Relaxed point defects in Mg2SnGeP4 (I-4)

Each is one defect in a periodic cell, named by the atoms that it adds and removes. Nearby atoms may have rearranged, and its site needn't be the most stable one. Unless it was free, the lattice is the bulk crystal's, which may come from another functional.

Bi in place of one Ge atom (BiGe5Mg12P24Sn6, charge -1), relaxed in r2SCAN:
48
Lattice="2.9134 -8.7402 -5.5407 2.9134 8.7402 -5.5407 8.7402 -2.9134 5.5407" pbc="T T T"
Mg 5.844 -2.931 -8.254
Ge 8.761 -0.05 -8.295
Mg 5.772 2.922 -8.219
P 7.454 -1.469 -6.996
P 4.306 -4.486 -6.935
P 4.29 1.32 -6.911
Sn 5.922 -0.079 -5.597
Mg 2.938 -8.743 -5.518
Mg 2.92 -2.905 -5.531
Sn 5.746 -5.894 -5.423
Mg 8.788 -2.875 -5.392
P 4.222 4.509 -4.354
P 7.444 1.351 -4.32
P 7.157 -4.295 -4.061
P 4.494 -1.524 -4.11
P 13.114 -4.267 -3.975
P 10.356 -1.504 -3.991
P 4.393 -7.398 -3.945
Mg 2.898 0.033 -2.852
Mg 8.783 -5.818 -2.813
Ge 5.803 -2.909 -2.765
Mg 8.742 -0.029 -2.757
Bi 5.827 2.931 -2.789
Ge 11.701 -2.919 -2.74
P 1.332 -1.462 -1.577
P 7.282 -7.41 -1.526
P 10.212 1.618 -1.534
P 10.326 -10.086 -1.435
P 10.286 -4.266 -1.447
P 4.417 -4.224 -1.436
P 7.176 -1.543 -1.442
P 4.243 1.344 -1.213
P 7.416 4.481 -1.192
Mg 5.889 -5.834 -0.139
Sn 2.838 -2.8 -0.08
Mg 11.575 0.052 -0.134
Sn 8.754 -8.745 0.008
Sn 8.745 -2.887 -0.012
Mg 5.826 -0.038 0.097
Sn 8.86 2.969 0.084
P 7.362 -4.444 1.385
P 10.107 -1.31 1.403
P 7.442 1.389 1.445
P 10.108 -7.191 1.457
P 4.261 -1.436 1.479
Ge 8.713 -5.803 2.718
Mg 5.882 -2.902 2.796
Ge 8.769 0.021 2.786

Bi in place of one Ge atom (BiGe11Mg24P48Sn12, charge +1), relaxed in r2SCAN:
96
Lattice="-8.7402 -8.7402 -5.5407 8.7402 -8.7402 -5.5407 5.8268 -5.8268 11.0814" pbc="T T T"
P 1.548 -16.113 -9.642
Mg -0.001 -14.567 -8.336
P 1.565 -18.894 -7.049
P -4.299 -13.007 -7.022
P 1.535 -13.008 -7.019
Mg 2.978 -14.534 -5.633
Sn 0.017 -11.589 -5.618
Sn 5.818 -11.661 -5.547
Mg 2.913 -8.745 -5.529
P 1.512 -16.077 -4.267
P -1.499 -13.074 -4.262
P 4.485 -19.056 -4.103
P 4.464 -13.209 -4.096
P -4.48 -10.11 -4.12
P 1.356 -10.127 -4.088
P 7.178 -10.122 -4.102
P -1.355 -7.392 -4.095
P 4.467 -7.371 -4.09
Mg 2.963 -17.545 -2.754
Bi 0.001 -14.58 -2.771
Ge 5.827 -14.57 -2.77
Mg 8.733 -11.688 -2.813
Mg -2.957 -11.607 -2.754
Mg 2.974 -11.615 -2.791
Ge 0 -8.753 -2.769
Ge -5.831 -8.746 -2.8
Ge 5.833 -8.741 -2.786
Mg -2.901 -5.835 -2.787
Mg 2.898 -5.847 -2.772
P 4.455 -15.933 -1.455
P 7.195 -13.209 -1.458
P -4.437 -7.413 -1.485
P 7.219 -7.396 -1.474
P 4.454 -21.758 -1.444
P -1.365 -10.113 -1.447
P 4.484 -10.089 -1.443
P 1.366 -7.4 -1.449
P -1.377 -4.293 -1.435
P 1.499 -13.068 -1.291
Sn 8.739 -8.825 -0.081
Mg 5.771 -5.877 -0.084
Mg 5.831 -17.485 -0.002
Sn 8.744 -14.563 -0.008
Mg 5.842 -11.653 -0.004
Sn -2.911 -8.752 -0.001
Sn 2.913 -8.752 -0.002
Mg -0.003 -5.849 0.001
Sn 2.904 -2.927 -0.009
Mg -0.005 -0.008 -0.001
Sn 2.993 -14.577 0.062
Mg -0.04 -11.605 0.085
P 4.266 -18.849 1.44
P 7.387 -16.108 1.436
P 10.099 -13.023 1.448
P 4.275 -7.204 1.444
P 1.565 -4.485 1.434
P 1.567 -16.096 1.455
P -1.566 -13.051 1.472
P 4.309 -12.997 1.484
P 1.569 -10.273 1.48
P 7.388 -10.277 1.451
P -1.563 -7.206 1.453
Ge 2.917 -17.482 2.761
Ge 8.742 -17.477 2.754
Mg -0.003 -14.582 2.79
Mg 11.623 -14.564 2.803
Mg 5.867 -14.55 2.77
Ge -2.911 -11.664 2.786
Ge 2.911 -11.66 2.795
Ge 8.748 -11.652 2.768
Mg 5.769 -8.793 2.751
Mg -0.003 -8.732 2.786
Ge 2.917 -5.837 2.77
P 4.273 -16.083 4.044
P 10.087 -16.131 4.101
P 1.537 -13.022 4.093
P 7.393 -13.003 4.103
P -1.544 -10.298 4.09
P 4.268 -10.31 4.115
P 10.11 -10.294 4.093
P 1.551 -7.186 4.095
P 4.293 -4.478 4.084
P 7.239 -7.338 4.259
Mg 2.911 -14.566 5.536
Sn -0.003 -11.657 5.538
Sn 5.825 -11.669 5.544
Sn 11.652 -11.66 5.54
Mg 2.899 -8.748 5.547
Mg 2.916 -2.93 5.536
Mg 8.777 -8.809 5.622
Sn 5.748 -5.828 5.616
P 1.354 -10.121 6.991
P 7.157 -10.13 7.015
P 4.418 -7.394 7.041
Ge 5.81 -8.753 8.336
P 7.186 -7.392 9.634

Bi in place of one Ge atom (BiGe11Mg24P48Sn12, atomic moments summing to 0.5 μB), relaxed in r2SCAN:
96
Lattice="-8.7402 -8.7402 -5.5407 8.7402 -8.7402 -5.5407 5.8268 -5.8268 11.0814" pbc="T T T"
P 1.547 -16.109 -9.644
Mg 0.002 -14.567 -8.322
P 1.556 -18.922 -7.089
P -4.308 -13.002 -7.06
P 1.529 -12.999 -7.013
Mg 2.969 -14.566 -5.649
Sn -0.024 -11.591 -5.619
Sn 5.809 -11.674 -5.543
Mg 2.908 -8.749 -5.517
P 1.558 -16.125 -4.298
P -1.551 -13.03 -4.294
P 4.488 -19.063 -4.097
P 4.451 -13.222 -4.103
P -4.479 -10.112 -4.13
P 1.342 -10.13 -4.1
P 7.174 -10.123 -4.111
P -1.35 -7.396 -4.101
P 4.475 -7.378 -4.093
Mg 2.964 -17.537 -2.762
Bi -0.003 -14.583 -2.769
Ge 5.823 -14.576 -2.775
Mg 8.732 -11.706 -2.843
Mg -2.959 -11.613 -2.762
Mg 2.968 -11.614 -2.793
Ge -5.834 -8.759 -2.812
Ge -0.007 -8.768 -2.768
Ge 5.845 -8.736 -2.78
Mg 2.896 -5.866 -2.769
Mg -2.893 -5.838 -2.802
P 7.193 -13.209 -1.464
P 4.487 -10.089 -1.456
P -4.424 -7.419 -1.518
P 1.363 -7.416 -1.45
P 7.232 -7.406 -1.466
P 4.452 -21.756 -1.436
P 4.457 -15.924 -1.443
P -1.366 -10.126 -1.435
P -1.38 -4.298 -1.43
P 1.548 -13.009 -1.263
Sn 8.779 -8.83 -0.084
Mg 5.777 -5.848 -0.104
Mg 5.825 -17.484 -0.007
Sn 8.751 -14.557 -0.011
Mg 5.84 -11.648 -0.005
Sn -2.919 -8.757 -0.009
Sn 2.913 -8.766 0.001
Mg -0.004 -5.864 -0.004
Sn 2.912 -2.939 -0.017
Mg -0.001 -0.01 -0.001
Sn 2.994 -14.53 0.06
Mg -0.011 -11.61 0.098
P 4.274 -18.854 1.442
P 1.569 -16.087 1.427
P 7.389 -16.105 1.428
P 10.102 -13.017 1.45
P 7.394 -10.277 1.438
P 4.288 -7.207 1.424
P 1.571 -4.504 1.419
P -1.573 -13.066 1.454
P 4.327 -12.983 1.505
P 1.568 -10.256 1.515
P -1.566 -7.216 1.451
Ge 2.914 -17.467 2.738
Ge 8.734 -17.479 2.756
Mg -0.008 -14.591 2.771
Mg 11.61 -14.559 2.824
Mg 5.878 -14.539 2.764
Ge -2.905 -11.68 2.776
Ge 2.91 -11.663 2.808
Ge 8.747 -11.643 2.769
Mg 5.769 -8.799 2.755
Mg -0.008 -8.726 2.803
Ge 2.933 -5.843 2.762
P 4.281 -16.068 4.009
P 10.08 -16.135 4.111
P 1.532 -13.04 4.092
P 7.404 -13.002 4.109
P -1.55 -10.306 4.091
P 4.264 -10.313 4.122
P 10.104 -10.284 4.098
P 1.558 -7.182 4.095
P 4.294 -4.487 4.093
P 7.181 -7.396 4.29
Mg 2.922 -14.58 5.527
Sn -0.002 -11.664 5.532
Sn 5.829 -11.665 5.544
Sn 11.647 -11.65 5.541
Mg 2.917 -2.925 5.525
Mg 8.743 -8.807 5.63
Mg 2.904 -8.745 5.554
Sn 5.74 -5.875 5.616
P 7.156 -10.153 7.044
P 1.349 -10.123 6.989
P 4.389 -7.393 7.078
Ge 5.802 -8.758 8.339
P 7.186 -7.398 9.635

Ti in place of one Sn atom (Ge6Mg12P24Sn5Ti), relaxed in r2SCAN:
48
Lattice="2.9134 -8.7402 -5.5407 2.9134 8.7402 -5.5407 8.7402 -2.9134 5.5407" pbc="T T T"
Mg 5.825 -2.855 -8.242
Mg 5.82 2.871 -8.242
P 4.28 -4.47 -6.987
P 7.341 -1.231 -6.913
P 4.295 1.256 -6.916
Mg 2.924 2.934 -5.562
Sn 5.813 -5.844 -5.547
Mg 2.918 -2.902 -5.529
Mg 8.699 -2.9 -5.549
Ti 5.813 0.004 -5.545
Mg 8.736 2.875 -5.529
P 4.594 -1.534 -4.18
P 7.053 1.526 -4.172
P 4.459 -7.376 -4.081
P 7.195 -4.318 -4.096
P 13.017 -4.275 -4.096
P 10.285 -1.54 -4.11
P 4.432 4.339 -4.078
Mg 2.958 -0.018 -2.859
Ge 5.846 -8.726 -2.773
Mg 8.759 -5.846 -2.784
Ge 5.84 -2.948 -2.777
Ge 11.636 -2.915 -2.777
Mg 8.693 0.018 -2.843
Ge 5.796 2.942 -2.784
P 10.299 -10.106 -1.464
P 10.273 -4.281 -1.456
P 7.198 -1.561 -1.471
P 1.402 -1.549 -1.487
P 4.444 1.555 -1.472
P 10.265 1.555 -1.49
P 7.178 4.283 -1.453
P 7.225 -7.38 -1.444
P 4.464 -4.275 -1.428
Sn 8.767 -8.749 -0.001
Sn 2.917 -2.898 0.003
Sn 8.733 -2.914 -0.013
Mg 0.02 -0.011 -0.02
Mg 5.83 0.006 -0.027
Sn 8.744 2.921 -0.012
P 7.38 -4.467 1.441
P 4.286 -1.354 1.448
P 10.11 -1.369 1.423
P 7.395 1.361 1.428
P 10.131 -7.218 1.472
Ge 8.752 -5.831 2.753
Mg 5.827 -2.915 2.764
Ge 8.756 -0.007 2.753

Ti in place of one Sn atom (Ge6Mg12P24Sn5Ti, charge +2), relaxed in r2SCAN:
48
Lattice="2.9134 -8.7402 -5.5407 2.9134 8.7402 -5.5407 8.7402 -2.9134 5.5407" pbc="T T T"
Mg 5.828 -2.944 -8.409
Mg 5.814 2.924 -8.309
P 7.375 -1.376 -7.068
P 4.236 1.287 -7.068
P 4.324 -4.413 -6.969
Ti 5.835 -0.005 -5.939
Mg 8.736 -3.005 -5.676
Sn 5.758 -5.75 -5.413
P 12.999 -4.318 -4.174
P 10.263 -1.605 -4.225
P 4.468 4.22 -4.168
P 4.423 -7.374 -4.064
P 7.212 -4.213 -4.061
P 5.051 -0.86 -3.82
P 6.547 0.834 -3.813
Ge 11.618 -2.948 -2.893
Ge 5.838 -8.752 -2.834
Mg 8.73 -5.811 -2.754
Mg 8.785 -0.132 -2.804
Ge 11.645 2.88 -2.757
Ge 6.012 -2.798 -2.674
Ge 5.649 2.832 -2.713
Mg 2.881 0.087 -2.638
P 7.192 4.155 -1.578
P 10.303 -10.083 -1.469
P 7.178 -7.418 -1.454
P 4.455 -4.156 -1.541
P 1.373 -1.583 -1.456
P 10.245 1.498 -1.524
P 10.274 -4.221 -1.449
P 7.317 -1.52 -1.28
P 4.366 1.597 -1.255
Mg 6.045 -5.592 -0.239
Mg 11.488 -5.911 -0.138
Mg 11.636 -0.03 -0.07
Sn 8.753 -8.76 -0.024
Sn 2.926 -2.9 0.012
Sn 8.721 2.859 -0.049
Sn 8.829 -2.9 0.119
Mg 5.855 0.039 0.059
P 4.296 -1.37 1.437
P 10.09 -7.21 1.46
P 7.406 -4.448 1.493
P 10.163 -1.315 1.517
P 7.391 1.404 1.493
Mg 5.824 -2.904 2.774
Ge 8.757 0.044 2.797
Mg 8.737 -2.913 5.509

Ti in place of one Sn atom (Ge6Mg12P24Sn5Ti, charge -2, atomic moments summing to 1.3 μB), relaxed in r2SCAN:
48
Lattice="2.9134 -8.7402 -5.5407 2.9134 8.7402 -5.5407 8.7402 -2.9134 5.5407" pbc="T T T"
Mg 5.85 -2.844 -8.274
Ge 8.739 -0.056 -8.313
Mg 5.799 2.84 -8.231
P 4.282 -4.446 -6.994
P 7.33 -1.273 -6.952
P 4.289 1.279 -6.915
Mg 8.656 -2.871 -5.567
Mg 2.95 2.908 -5.562
Sn 5.808 -5.827 -5.532
Mg 2.929 -2.876 -5.512
Ti 5.809 0.011 -5.529
Sn 11.639 -0.012 -5.539
Mg 8.74 2.848 -5.505
Sn 5.837 5.798 -5.526
Mg 2.924 8.722 -5.535
P 4.466 -7.381 -4.08
P 7.18 -4.298 -4.078
P 13.001 -4.276 -4.091
P 4.542 -1.532 -4.137
P 10.231 -1.527 -4.119
P 7.111 1.535 -4.148
P 4.446 4.307 -4.058
Mg 8.748 -5.833 -2.787
Ge 5.778 -2.939 -2.768
Ge 11.636 -2.858 -2.775
Mg 2.973 -0.033 -2.812
Mg 8.674 0.031 -2.839
Ge 5.865 2.924 -2.773
Mg 8.739 5.818 -2.772
P 10.291 -10.103 -1.451
P 7.218 -7.388 -1.475
P 10.274 -4.278 -1.463
P 1.393 -1.567 -1.452
P 7.205 -1.58 -1.465
P 10.278 1.529 -1.474
P 4.46 -4.329 -1.409
P 4.449 1.585 -1.449
P 7.182 4.317 -1.411
Sn 8.753 -2.911 -0.006
Mg 5.84 0.005 -0.045
Sn 8.76 2.926 -0.021
P 7.392 -4.471 1.449
P 4.312 -1.372 1.416
P 7.396 1.365 1.426
P 10.128 -7.227 1.458
P 10.124 -1.369 1.454
Ge 8.757 -5.851 2.762
Ge 8.758 0.002 2.762

Ti in place of one Sn atom (Ge6Mg12P24Sn5Ti, charge -4, atomic moments summing to 1.3 μB), loosely relaxed in r2SCAN:
48
Lattice="2.9134 -8.7402 -5.5407 2.9134 8.7402 -5.5407 8.7402 -2.9134 5.5407" pbc="T T T"
Ge 8.723 -0.084 -8.359
Mg 5.858 -2.813 -8.301
Mg 5.794 2.815 -8.228
P 4.285 -4.418 -7.047
P 7.273 -1.253 -6.934
P 4.354 1.269 -6.869
Mg 8.628 -2.813 -5.564
Sn 5.759 -5.806 -5.529
Mg 2.924 -2.883 -5.514
Ti 5.842 0.02 -5.485
Mg 8.741 2.809 -5.518
Mg 2.989 2.894 -5.546
Sn 5.862 5.775 -5.536
P 4.529 -1.518 -4.155
P 4.416 -7.344 -4.097
P 7.177 -4.288 -4.103
P 13.012 -4.273 -4.091
P 10.214 -1.477 -4.135
P 7.126 1.535 -4.099
P 4.453 4.321 -4.038
Mg 8.743 -5.82 -2.797
Ge 5.772 -2.938 -2.774
Ge 11.633 -2.832 -2.756
Mg 2.973 -0.024 -2.813
Mg 8.695 0.038 -2.838
Mg 8.731 5.8 -2.765
Ge 5.861 2.937 -2.738
P 10.272 -10.103 -1.466
P 7.229 -7.373 -1.512
P 1.407 -1.564 -1.459
P 7.237 -1.578 -1.488
P 10.302 1.5 -1.452
P 4.46 -4.369 -1.421
P 10.243 -4.299 -1.431
P 4.426 1.586 -1.408
P 7.175 4.343 -1.369
Mg 5.853 -0.023 -0.052
Sn 8.713 -8.728 -0.015
Sn 8.719 -2.941 0.01
Sn 8.794 2.929 -0.022
Mg 11.654 5.813 -0.006
P 4.374 -1.438 1.386
P 10.115 -1.375 1.435
P 7.399 1.368 1.41
P 10.155 -7.249 1.474
P 7.36 -4.488 1.482
Ge 8.749 -0.003 2.748
Ge 8.766 -5.872 2.753

Ti in place of one Sn atom (Ge6Mg12P24Sn5Ti, charge -3, atomic moments summing to 1.7 μB), relaxed in r2SCAN:
48
Lattice="2.9134 -8.7402 -5.5407 2.9134 8.7402 -5.5407 8.7402 -2.9134 5.5407" pbc="T T T"
Mg 5.846 -2.815 -8.281
Ge 8.736 -0.045 -8.325
Mg 5.791 2.831 -8.229
P 4.275 -4.421 -7.018
P 7.288 -1.241 -6.953
P 4.318 1.276 -6.91
Mg 8.627 -2.812 -5.557
Mg 2.969 2.905 -5.559
Sn 5.774 -5.805 -5.53
Mg 2.913 -2.875 -5.507
Mg 14.554 -2.911 -5.521
Ti 5.815 0.017 -5.489
Sn 11.632 0.025 -5.535
Mg 8.732 2.84 -5.497
Sn 5.844 5.796 -5.526
P 4.435 -7.349 -4.084
P 7.163 -4.277 -4.086
P 12.991 -4.257 -4.069
P 4.51 -1.525 -4.129
P 10.222 -1.483 -4.115
P 7.112 1.541 -4.104
P 4.445 4.319 -4.042
Mg 8.731 -5.814 -2.785
Ge 5.761 -2.93 -2.761
Mg 2.954 -0.018 -2.806
Mg 8.682 0.045 -2.818
Ge 11.609 -2.838 -2.747
Ge 5.855 2.938 -2.744
Mg 8.715 5.82 -2.749
P 10.267 -10.093 -1.451
P 7.223 -7.357 -1.475
P 7.208 -1.576 -1.469
P 10.28 1.538 -1.45
P 4.455 -4.343 -1.414
P 10.235 -4.288 -1.431
P 1.384 -1.55 -1.437
P 4.429 1.592 -1.426
P 7.159 4.341 -1.371
Sn 8.718 -2.924 0.016
Mg 5.836 -0.004 -0.042
Sn 8.765 2.947 -0.005
P 4.334 -1.402 1.409
P 10.107 -1.359 1.445
P 7.386 1.375 1.425
P 10.141 -7.223 1.485
P 7.356 -4.463 1.491
Ge 8.757 -5.842 2.77
Ge 8.741 0.007 2.765

Ti in place of one Sn atom (Ge6Mg12P24Sn5Ti, charge -1, atomic moments summing to 0.8 μB), relaxed in r2SCAN:
48
Lattice="2.9134 -8.7402 -5.5407 2.9134 8.7402 -5.5407 8.7402 -2.9134 5.5407" pbc="T T T"
Mg 5.834 -2.848 -8.255
Mg 5.808 2.858 -8.237
P 4.278 -4.459 -6.988
P 7.34 -1.249 -6.946
P 4.287 1.269 -6.926
Mg 8.667 -2.886 -5.564
Mg 2.939 2.92 -5.566
Sn 5.812 -5.835 -5.539
Mg 2.931 -2.876 -5.518
Ti 5.818 0.002 -5.547
Mg 8.73 2.848 -5.512
P 4.572 -1.529 -4.151
P 7.066 1.528 -4.152
P 4.469 -7.374 -4.078
P 7.186 -4.309 -4.087
P 13.005 -4.267 -4.093
P 10.265 -1.539 -4.129
P 4.433 4.332 -4.074
Mg 8.686 0.028 -2.851
Ge 5.848 -8.763 -2.778
Mg 8.753 -5.839 -2.788
Ge 5.805 -2.943 -2.775
Ge 11.634 -2.881 -2.777
Mg 2.969 -0.031 -2.836
Ge 5.823 2.942 -2.782
P 10.298 -10.103 -1.463
P 7.224 -7.38 -1.46
P 10.275 -4.279 -1.465
P 1.394 -1.555 -1.469
P 7.21 -1.574 -1.477
P 4.445 1.574 -1.464
P 10.268 1.551 -1.48
P 4.467 -4.307 -1.413
P 7.179 4.305 -1.436
Mg 5.842 0.005 -0.054
Sn 8.752 -8.746 -0.004
Sn 2.924 -2.919 0.003
Sn 8.742 -2.914 -0.013
Mg 0.017 -0.007 -0.006
Sn 8.745 2.931 -0.015
P 7.386 -4.472 1.441
P 4.309 -1.358 1.414
P 10.119 -1.373 1.437
P 7.392 1.362 1.424
P 10.134 -7.217 1.46
Ge 8.757 -5.839 2.756
Mg 5.826 -2.916 2.757
Ge 8.759 -0.002 2.753

Ti in place of one Sn atom (Ge6Mg12P24Sn5Ti, charge +1, atomic moments summing to 0.8 μB), loosely relaxed in r2SCAN:
48
Lattice="2.9134 -8.7402 -5.5407 2.9134 8.7402 -5.5407 8.7402 -2.9134 5.5407" pbc="T T T"
Mg 5.841 -2.93 -8.402
Mg 5.808 2.922 -8.299
P 7.399 -1.387 -7.116
P 4.2 1.334 -7.124
P 4.318 -4.4 -6.971
Ti 5.801 -0.017 -5.99
Mg 8.712 -2.989 -5.698
Sn 5.837 5.819 -5.506
Sn 5.752 -5.73 -5.405
P 12.986 -4.313 -4.168
P 10.247 -1.596 -4.247
P 4.46 4.199 -4.153
P 4.44 -7.367 -4.054
P 7.203 -4.194 -4.053
P 5.03 -0.864 -3.8
P 6.518 0.808 -3.809
Ge 11.603 -2.924 -2.894
Ge 5.855 -8.771 -2.834
Mg 8.728 -5.804 -2.764
Mg 8.759 -0.128 -2.819
Ge 11.657 2.872 -2.756
Mg 8.736 5.83 -2.764
Ge 5.984 -2.783 -2.66
Ge 5.665 2.799 -2.711
Mg 2.898 0.085 -2.617
P 7.186 4.157 -1.569
P 10.308 -10.087 -1.461
P 7.205 -7.414 -1.469
P 4.457 -4.179 -1.511
P 10.27 -4.228 -1.461
P 10.241 1.494 -1.527
P 1.377 -1.591 -1.44
P 7.332 -1.532 -1.276
P 4.356 1.616 -1.234
Mg 6.008 -5.657 -0.208
Mg 11.571 -5.821 -0.104
Mg 11.636 -0.044 -0.077
Sn 8.724 2.867 -0.055
Sn 8.767 -8.746 -0.016
Mg 0.006 0.002 -0.009
Mg 5.864 0.038 0.03
Sn 8.826 -2.921 0.119
P 10.128 -7.174 1.44
P 4.324 -1.372 1.415
P 7.397 -4.468 1.497
P 10.162 -1.331 1.525
P 7.391 1.4 1.484
Ge 8.757 0.042 2.797

Mn in place of one Ge atom (Ge5Mg12MnP24Sn6, charge +3, atomic moments summing to 2.2 μB), relaxed in r2SCAN:
48
Lattice="2.9134 -8.7402 -5.5407 2.9134 8.7402 -5.5407 8.7402 -2.9134 5.5407" pbc="T T T"
Mg 5.786 -2.919 -8.345
P 4.285 -4.463 -7.014
P 7.348 -1.358 -7.049
P 4.282 1.373 -6.997
Mg 8.74 -2.928 -5.606
Sn 5.811 -0.029 -5.552
Sn 5.819 -5.802 -5.532
Mg 2.915 -2.937 -5.534
Sn 11.646 0.009 -5.524
Mg 2.914 2.896 -5.488
Mg 8.739 2.911 -5.481
P 4.483 -7.378 -4.11
P 7.204 -4.262 -4.114
P 12.989 -4.246 -4.114
P 4.483 -1.577 -4.09
P 10.293 -1.583 -4.126
P 7.098 1.538 -4.026
P 4.574 4.265 -4.04
Ge 5.844 -8.716 -2.755
Mg 8.737 -5.857 -2.772
Mg 2.924 -5.836 -2.784
Mg 2.926 -0.034 -2.784
Mg 8.784 -0.029 -2.755
Mn 5.822 2.898 -2.8
Ge 5.846 -2.938 -2.747
Ge 11.633 -2.929 -2.731
Ge 11.664 2.911 -2.725
P 7.17 4.167 -1.566
P 10.262 -10.083 -1.455
P 7.207 -1.563 -1.455
P 4.484 1.656 -1.528
P 7.179 -7.353 -1.423
P 4.461 -4.298 -1.446
P 10.249 -4.29 -1.446
P 1.386 -1.552 -1.429
P 10.295 1.539 -1.428
Mg 11.649 -11.638 -0.011
Sn 2.95 -2.899 -0.009
Sn 8.733 -2.918 0.027
Mg 5.842 0.02 -0.041
Sn 8.744 2.901 0.009
P 4.277 -1.323 1.429
P 7.38 1.364 1.434
P 10.084 -7.187 1.464
P 7.392 -4.467 1.489
P 10.095 -1.385 1.479
Mg 5.835 -2.869 2.735
Ge 8.735 -0.007 2.775

Mn in place of one Ge atom (Ge5Mg12MnP24Sn6, charge +1, atomic moments summing to 2.2 μB), relaxed in r2SCAN:
48
Lattice="2.9134 -8.7402 -5.5407 2.9134 8.7402 -5.5407 8.7402 -2.9134 5.5407" pbc="T T T"
Mg 5.797 -2.909 -8.327
P 4.28 -4.464 -7.005
P 7.375 -1.375 -7.03
P 4.276 1.362 -6.991
Mg 8.733 -2.925 -5.577
Sn 5.819 -0.024 -5.568
Sn 5.818 -5.804 -5.543
Mg 2.911 -2.918 -5.535
Sn 11.642 0.006 -5.542
Mg 2.923 2.899 -5.503
Mg 8.737 2.917 -5.497
P 4.475 -7.367 -4.106
P 7.197 -4.284 -4.101
P 12.995 -4.268 -4.109
P 4.491 -1.562 -4.087
P 10.291 -1.566 -4.113
P 7.12 1.54 -4.046
P 4.555 4.269 -4.048
Ge 5.83 -8.719 -2.77
Mg 2.91 -5.831 -2.778
Mg 8.732 -5.827 -2.764
Ge 5.843 -2.932 -2.76
Ge 11.637 -2.919 -2.757
Mg 2.933 -0.021 -2.783
Mg 8.766 -0.023 -2.76
Mn 5.825 2.898 -2.8
Ge 11.667 2.903 -2.76
P 4.5 1.637 -1.506
P 7.153 4.179 -1.522
P 10.272 -10.097 -1.444
P 7.182 -7.362 -1.429
P 4.465 -4.297 -1.445
P 10.279 -4.284 -1.438
P 1.375 -1.55 -1.441
P 7.201 -1.557 -1.449
P 10.294 1.544 -1.438
Sn 2.944 -2.899 -0.019
Sn 8.741 -2.92 0.009
Mg 5.84 0.009 -0.028
Sn 8.744 2.894 0.004
P 4.276 -1.342 1.443
P 7.372 1.369 1.45
P 10.096 -7.202 1.452
P 7.386 -4.458 1.48
P 10.099 -1.377 1.472
Mg 5.823 -2.894 2.755
Ge 8.729 -0.009 2.772
Mg 8.739 -2.907 5.534

Mn in place of one Ge atom (Ge5Mg12MnP24Sn6, charge -1, atomic moments summing to 3.6 μB), loosely relaxed in r2SCAN:
48
Lattice="2.9134 -8.7402 -5.5407 2.9134 8.7402 -5.5407 8.7402 -2.9134 5.5407" pbc="T T T"
Mg 5.817 -2.884 -8.318
Mg 5.813 2.905 -8.26
P 4.262 -4.451 -7.011
P 7.399 -1.37 -6.999
P 4.299 1.333 -6.922
Sn 5.8 -5.864 -5.595
Mg 8.787 -2.961 -5.598
Sn 5.886 -0.032 -5.482
Sn 11.645 0.003 -5.536
Mg 2.963 2.939 -5.466
Mg 8.699 2.867 -5.468
Sn 5.805 5.839 -5.489
P 4.444 -7.356 -4.071
P 7.175 -4.307 -4.141
P 13.031 -4.265 -4.088
P 4.46 -1.589 -4.097
P 10.309 -1.576 -4.094
P 7.209 1.464 -3.996
P 4.47 4.337 -4.01
Ge 5.831 -8.729 -2.776
Mg 8.732 -5.832 -2.808
Ge 5.816 -2.963 -2.778
Ge 11.68 -2.913 -2.752
Mg 2.88 -0.053 -2.782
Mg 8.781 -0.05 -2.765
Mn 5.835 2.904 -2.765
Ge 11.649 2.897 -2.761
P 4.373 1.546 -1.555
P 10.3 -10.057 -1.456
P 10.271 -4.276 -1.463
P 7.185 -1.587 -1.463
P 7.266 4.292 -1.538
P 7.194 -7.362 -1.441
P 4.445 -4.283 -1.4
P 1.352 -1.566 -1.442
P 10.309 1.528 -1.433
Mg 5.798 0.054 -0.106
Sn 8.763 2.963 -0.054
Mg 11.655 -11.635 -0.005
Mg 11.631 -5.839 -0.01
Sn 8.727 -2.925 -0.003
P 10.087 -1.375 1.444
P 4.297 -1.313 1.423
P 7.378 1.397 1.38
P 10.104 -7.21 1.465
P 7.377 -4.463 1.463
Ge 8.728 0.032 2.727
Mg 5.851 -2.855 2.766

Mn in place of one Ge atom (Ge5Mg12MnP24Sn6, charge -3, atomic moments summing to 3.9 μB), loosely relaxed in r2SCAN:
48
Lattice="2.9134 -8.7402 -5.5407 2.9134 8.7402 -5.5407 8.7402 -2.9134 5.5407" pbc="T T T"
Mg 5.871 -2.952 -8.33
Ge 8.733 -0.059 -8.323
Mg 5.791 2.912 -8.26
P 4.297 -4.459 -6.991
P 7.395 -1.44 -6.967
P 4.301 1.338 -6.917
Mg 8.709 2.889 -5.576
Sn 5.725 5.832 -5.566
Sn 5.784 -5.907 -5.526
Mg 8.807 -2.951 -5.518
Mg 14.56 -2.904 -5.535
Sn 5.943 -0.013 -5.525
Mg 2.938 2.983 -5.537
P 7.164 -4.313 -4.117
P 4.476 -1.533 -4.116
P 10.328 -1.531 -4.053
P 7.254 1.507 -4.126
P 4.457 4.317 -4.112
P 4.403 -7.371 -4.016
P 13.068 -4.278 -4.021
Mg 8.746 -5.839 -2.82
Ge 5.82 -2.919 -2.784
Mg 2.925 0.017 -2.77
Mg 8.747 0.028 -2.816
Ge 11.612 2.913 -2.799
Mg 8.728 5.801 -2.752
Ge 11.687 -2.905 -2.743
Mn 5.845 2.905 -2.739
P 10.283 -10.104 -1.473
P 7.207 -7.37 -1.502
P 10.267 -4.281 -1.458
P 4.415 -4.25 -1.458
P 1.331 -1.503 -1.52
P 7.205 -1.513 -1.497
P 4.373 1.51 -1.401
P 10.253 1.554 -1.444
P 7.292 4.307 -1.376
Sn 8.737 -8.731 -0.026
Mg 11.652 -5.836 0.001
Sn 8.717 -2.882 -0.022
Mg 5.766 -0.009 -0.014
Sn 8.777 2.962 0.024
P 7.358 -4.432 1.403
P 4.275 -1.436 1.44
P 10.107 -1.352 1.419
P 7.396 1.352 1.426
P 10.116 -7.219 1.457
Ge 8.754 0.007 2.767
